Relaxed crystal structures

CeCuNSe (P4/nmm), relaxed in r2SCAN+rVV10:
{"group": "P4/nmm", "origin": 2, "cell": {"a": 3.933, "c": 8.706}, "sites": [["Ce", "2c", 0.25, 0.25, 0.3694], ["Cu", "2a", 0.75, 0.25, 0], ["N", "2b", 0.75, 0.25, 0.5], ["Se", "2c", 0.25, 0.25, 0.8263]]}

CuHgSeI (P3m1), relaxed in r2SCAN+rVV10:
{"group": "P3m1", "cell": {"a": 4.299, "c": 7}, "sites": [["Se", "1b", "1/3", "2/3", 0], ["Hg", "1c", "2/3", "1/3", 0.1091], ["Cu", "1b", "1/3", "2/3", 0.3518], ["I", "1c", "2/3", "1/3", 0.5398]]}

CuMnSeI (P3m1), relaxed in r2SCAN+rVV10:
{"group": "P3m1", "cell": {"a": 4.134, "c": 6.877}, "sites": [["Se", "1b", "1/3", "2/3", 0], ["Mn", "1c", "2/3", "1/3", 0.1085], ["Cu", "1b", "1/3", "2/3", 0.3471], ["I", "1c", "2/3", "1/3", 0.5222]]}

CuFeSeI (P3m1), relaxed in r2SCAN+rVV10:
{"group": "P3m1", "cell": {"a": 4.004, "c": 6.945}, "sites": [["Se", "1b", "1/3", "2/3", 0], ["Fe", "1c", "2/3", "1/3", 0.1226], ["Cu", "1b", "1/3", "2/3", 0.3407], ["I", "1c", "2/3", "1/3", 0.5258]]}

MnCuSeAt (P3m1), relaxed in r2SCAN+rVV10:
{"group": "P3m1", "cell": {"a": 4.171, "c": 6.988}, "sites": [["Se", "1b", "1/3", "2/3", 0], ["Mn", "1c", "2/3", "1/3", 0.1082], ["Cu", "1b", "1/3", "2/3", 0.3383], ["At", "1c", "2/3", "1/3", 0.5294]]}

BaCuSeI (Cc), relaxed in r2SCAN+rVV10:
{"group": "Cc", "cell": {"a": 7.666, "b": 12.467, "c": 5.419, "beta": 105.26}, "sites": [["Ba", "4a", 0.98, 0.3494, 0.24], ["Cu", "4a", 0.1046, 1.0079, 0.3842], ["Se", "4a", 0.2287, 0.1325, 0.1554], ["I", "4a", 0.779, 0.8936, 0.8476]]}

CuHgSeI (Pc), relaxed in r2SCAN+rVV10:
{"group": "Pc", "cell": {"a": 5.746, "b": 5.939, "c": 6.285, "beta": 89.31}, "sites": [["Se", "2a", 0, 0.1767, 0.25], ["Hg", "2a", 0.0955, 0.5447, 0.0617], ["Cu", "2a", 0.2724, -0.0434, 0.0214], ["I", "2a", 0.5442, 0.7512, 0.2977]]}

CuGeSeI (P3m1), relaxed in r2SCAN+rVV10:
{"group": "P3m1", "cell": {"a": 3.964, "c": 7.834}, "sites": [["Se", "1b", "1/3", "2/3", 0], ["Ge", "1a", 0, 0, 0.1593], ["Cu", "1a", 0, 0, 0.4514], ["I", "1c", "2/3", "1/3", 0.5896]]}

CuHgSeBr (Pmma), relaxed in r2SCAN+rVV10:
{"group": "Pmma", "cell": {"a": 9.884, "b": 4.264, "c": 9.63}, "sites": [["Hg", "2a", 0, 0, 0], ["Hg", "2e", 0.25, 0, 0.2848], ["Se", "4i", -0.004, 0, 0.2601], ["Cu", "4j", 0.8891, 0.5, 0.2791], ["Br", "2f", 0.25, 0.5, 0.9514], ["Br", "2f", 0.25, 0.5, 0.5123]]}

CuMnSeI (Pmm2), relaxed in r2SCAN+rVV10:
{"group": "Pmm2", "cell": {"a": 4.1, "b": 4.102, "c": 5.921}, "sites": [["Se", "1c", 0.5, 0, 0], ["Cu", "1a", 0, 0, 0.2117], ["Mn", "1d", 0.5, 0.5, 0.2334], ["I", "1b", 0, 0.5, 0.5423]]}
